Relaxed structures from a DFT study of TiNCl2 adsorbed on N/Ti-terminated TiN(100)

They can include metastable forms and reference structures, such as a clean host or a free molecule. Learned potentials proposed many of the starting structures, and made any amorphous part.

A slab (Cl2N49Ti49), relaxed in rev-vdW-DF2 with the first 48 atoms held:
100
Lattice="10.7848 0 0 -4.148 9.9552 0 0 0 22.5" pbc="T T F"
N 0.01 0 6
Ti 2.084 0.415 6
N 4.158 0.83 6
Ti 6.232 1.244 6
N 8.306 1.659 6
Ti -0.405 2.074 6
N 1.669 2.489 6
Ti 3.743 2.904 6
N 5.817 3.318 6
Ti 7.891 3.733 6
N -0.82 4.148 6
Ti 1.254 4.563 6
N 3.328 4.978 6
Ti 5.402 5.392 6
N 7.476 5.807 6
Ti -1.234 6.222 6
N 0.84 6.637 6
Ti 2.914 7.052 6
N 4.988 7.466 6
Ti 7.062 7.881 6
N -1.649 8.296 6
Ti 0.425 8.711 6
N 2.499 9.126 6
Ti 4.573 9.54 6
Ti 0.01 0 8.115
N 2.084 0.415 8.115
Ti 4.158 0.83 8.115
N 6.232 1.244 8.115
Ti 8.306 1.659 8.115
N -0.405 2.074 8.115
Ti 1.669 2.489 8.115
N 3.743 2.904 8.115
Ti 5.817 3.318 8.115
N 7.891 3.733 8.115
Ti -0.82 4.148 8.115
N 1.254 4.563 8.115
Ti 3.328 4.978 8.115
N 5.402 5.392 8.115
Ti 7.476 5.807 8.115
N -1.234 6.222 8.115
Ti 0.84 6.637 8.115
N 2.914 7.052 8.115
Ti 4.988 7.466 8.115
N 7.062 7.881 8.115
Ti -1.649 8.296 8.115
N 0.425 8.711 8.115
Ti 2.499 9.126 8.115
N 4.573 9.54 8.115
N 0.009 0 10.235
Ti 2.088 0.407 10.208
N 4.158 0.827 10.243
Ti 6.235 1.226 10.228
N 8.306 1.661 10.238
Ti -0.405 2.07 10.213
N 1.669 2.493 10.242
Ti 3.741 2.932 10.226
N 5.816 3.316 10.238
Ti 7.883 3.73 10.209
N -0.818 4.147 10.24
Ti 1.272 4.598 10.226
Ti 5.371 5.392 10.216
N 7.478 5.806 10.238
Ti -1.201 6.233 10.209
N 4.977 7.465 10.246
Ti 7.055 7.882 10.217
N -1.645 8.297 10.24
Ti 0.452 8.681 10.227
Ti 4.556 9.537 10.219
N 3.326 4.984 10.256
N 0.841 6.637 10.277
Ti 2.889 7.045 10.342
N 2.498 9.121 10.258
Ti 0.014 0.015 12.225
Ti 4.141 0.843 12.228
Ti 8.319 1.67 12.231
Ti 1.656 2.474 12.229
Ti 5.835 3.311 12.229
Ti -0.829 4.127 12.228
Ti 7.48 5.793 12.22
Ti 5.065 7.485 12.237
Ti -1.669 8.312 12.23
N 1.239 4.523 12.326
Ti 3.36 4.903 12.34
N 5.424 5.396 12.339
N -1.273 6.212 12.348
N 0.398 8.741 12.325
Ti 2.5 9.21 12.339
N 4.595 9.55 12.343
N 2.083 0.416 12.373
N 6.229 1.266 12.361
N -0.404 2.074 12.376
N 3.745 2.882 12.36
N 7.892 3.734 12.375
N 7.064 7.883 12.383
Ti 0.732 6.616 12.527
N 2.921 7.055 12.509
N 0.947 6.657 14.399
Ti 2.629 6.994 14.478
Cl 3.621 4.916 14.963
Cl 2.748 9.294 14.967

A slab (Cl2N49Ti49), relaxed in rev-vdW-DF2 with the first 48 atoms held:
100
Lattice="10.7848 0 0 -4.148 9.9552 0 0 0 22.5" pbc="T T F"
N 0.01 0 6
Ti 2.084 0.415 6
N 4.158 0.83 6
Ti 6.232 1.244 6
N 8.306 1.659 6
Ti -0.405 2.074 6
N 1.669 2.489 6
Ti 3.743 2.904 6
N 5.817 3.318 6
Ti 7.891 3.733 6
N -0.82 4.148 6
Ti 1.254 4.563 6
N 3.328 4.978 6
Ti 5.402 5.392 6
N 7.476 5.807 6
Ti -1.234 6.222 6
N 0.84 6.637 6
Ti 2.914 7.052 6
N 4.988 7.466 6
Ti 7.062 7.881 6
N -1.649 8.296 6
Ti 0.425 8.711 6
N 2.499 9.126 6
Ti 4.573 9.54 6
Ti 0.01 0 8.115
N 2.084 0.415 8.115
Ti 4.158 0.83 8.115
N 6.232 1.244 8.115
Ti 8.306 1.659 8.115
N -0.405 2.074 8.115
Ti 1.669 2.489 8.115
N 3.743 2.904 8.115
Ti 5.817 3.318 8.115
N 7.891 3.733 8.115
Ti -0.82 4.148 8.115
N 1.254 4.563 8.115
Ti 3.328 4.978 8.115
N 5.402 5.392 8.115
Ti 7.476 5.807 8.115
N -1.234 6.222 8.115
Ti 0.84 6.637 8.115
N 2.914 7.052 8.115
Ti 4.988 7.466 8.115
N 7.062 7.881 8.115
Ti -1.649 8.296 8.115
N 0.425 8.711 8.115
Ti 2.499 9.126 8.115
N 4.573 9.54 8.115
N 0.012 0.001 10.236
Ti 2.09 0.409 10.212
N 4.158 0.832 10.25
Ti 6.235 1.228 10.232
N 8.306 1.659 10.236
Ti -0.406 2.07 10.213
N 1.671 2.491 10.245
Ti 3.741 2.94 10.217
N 5.816 3.316 10.239
Ti 7.88 3.726 10.206
N -0.815 4.147 10.242
Ti 1.293 4.591 10.232
Ti 5.354 5.387 10.21
N 7.473 5.804 10.236
Ti -1.206 6.233 10.223
N 0.84 6.636 10.24
N 4.979 7.463 10.25
Ti 7.06 7.884 10.215
N -1.645 8.297 10.238
Ti 0.448 8.689 10.239
Ti 4.561 9.537 10.217
N 3.328 4.983 10.278
Ti 2.888 7.03 10.332
N 2.501 9.116 10.263
Ti 0.014 0.014 12.226
Ti 4.145 0.823 12.237
Ti 8.32 1.667 12.23
Ti 1.661 2.486 12.235
Ti 5.837 3.304 12.231
Ti -0.839 4.121 12.227
Ti 7.49 5.795 12.217
Ti 5.062 7.482 12.242
Ti -1.673 8.31 12.23
N 1.236 4.533 12.336
N 5.436 5.387 12.316
N -1.285 6.207 12.327
Ti 0.733 6.615 12.322
Ti 2.514 9.213 12.322
N 4.597 9.549 12.324
N 2.085 0.418 12.376
N 6.233 1.26 12.385
N -0.401 2.073 12.378
N 3.748 2.885 12.369
N 7.893 3.732 12.372
N 7.058 7.881 12.382
N 0.406 8.726 12.361
N 2.882 7.061 12.46
Ti 3.385 4.918 12.624
Ti 2.646 6.872 14.436
N 3.442 5.311 14.455
Cl 0.395 6.521 14.879
Cl 3.183 9.083 15.039

A slab (Cl2N49Ti49), relaxed in rev-vdW-DF2 with the first 48 atoms held:
100
Lattice="10.7848 0 0 -4.148 9.9552 0 0 0 22.5" pbc="T T F"
N 0.01 0 6
Ti 2.084 0.415 6
N 4.158 0.83 6
Ti 6.232 1.244 6
N 8.306 1.659 6
Ti -0.405 2.074 6
N 1.669 2.489 6
Ti 3.743 2.904 6
N 5.817 3.318 6
Ti 7.891 3.733 6
N -0.82 4.148 6
Ti 1.254 4.563 6
N 3.328 4.978 6
Ti 5.402 5.392 6
N 7.476 5.807 6
Ti -1.234 6.222 6
N 0.84 6.637 6
Ti 2.914 7.052 6
N 4.988 7.466 6
Ti 7.062 7.881 6
N -1.649 8.296 6
Ti 0.425 8.711 6
N 2.499 9.126 6
Ti 4.573 9.54 6
Ti 0.01 0 8.115
N 2.084 0.415 8.115
Ti 4.158 0.83 8.115
N 6.232 1.244 8.115
Ti 8.306 1.659 8.115
N -0.405 2.074 8.115
Ti 1.669 2.489 8.115
N 3.743 2.904 8.115
Ti 5.817 3.318 8.115
N 7.891 3.733 8.115
Ti -0.82 4.148 8.115
N 1.254 4.563 8.115
Ti 3.328 4.978 8.115
N 5.402 5.392 8.115
Ti 7.476 5.807 8.115
N -1.234 6.222 8.115
Ti 0.84 6.637 8.115
N 2.914 7.052 8.115
Ti 4.988 7.466 8.115
N 7.062 7.881 8.115
Ti -1.649 8.296 8.115
N 0.425 8.711 8.115
Ti 2.499 9.126 8.115
N 4.573 9.54 8.115
N 0.009 -0.001 10.24
Ti 2.055 0.428 10.24
N 4.16 0.831 10.249
Ti 6.267 1.256 10.217
Ti 3.727 2.9 10.232
N 5.816 3.316 10.24
Ti 7.905 3.687 10.21
N -0.819 4.139 10.249
Ti 1.256 4.55 10.217
N 3.328 4.978 10.236
Ti 5.401 5.379 10.205
N 7.475 5.803 10.236
Ti -1.232 6.221 10.215
N 0.839 6.639 10.236
Ti 2.911 7.05 10.213
N 4.985 7.47 10.242
Ti 7.061 7.911 10.223
N -1.649 8.3 10.238
Ti 0.417 8.715 10.212
N 2.501 9.128 10.244
Ti 4.584 9.587 10.232
N 8.311 1.661 10.277
Ti -0.415 2.043 10.332
N 1.659 2.487 10.263
Ti 4.156 0.815 12.237
Ti 5.796 3.331 12.231
Ti -0.834 4.223 12.242
Ti 3.33 4.993 12.23
Ti 7.461 5.815 12.217
Ti 0.851 6.646 12.226
Ti 4.97 7.438 12.227
Ti -1.627 8.279 12.23
Ti 2.499 9.117 12.235
Ti 1.745 2.537 12.322
N 7.873 3.762 12.316
N 1.253 4.588 12.324
N 7.067 7.829 12.327
N 4.552 9.512 12.336
Ti 6.668 9.848 12.322
N 2.106 0.403 12.362
N 6.213 1.242 12.369
N 3.757 2.91 12.386
N 5.401 5.393 12.372
N -1.233 6.219 12.382
N 2.911 7.055 12.378
N 0.427 8.713 12.376
N -0.384 2.048 12.46
Ti 8.229 1.689 12.624
Ti -0.467 1.757 14.435
N 8.57 1.891 14.455
Cl 6.71 9.499 14.88
Cl 1.369 3.101 15.036
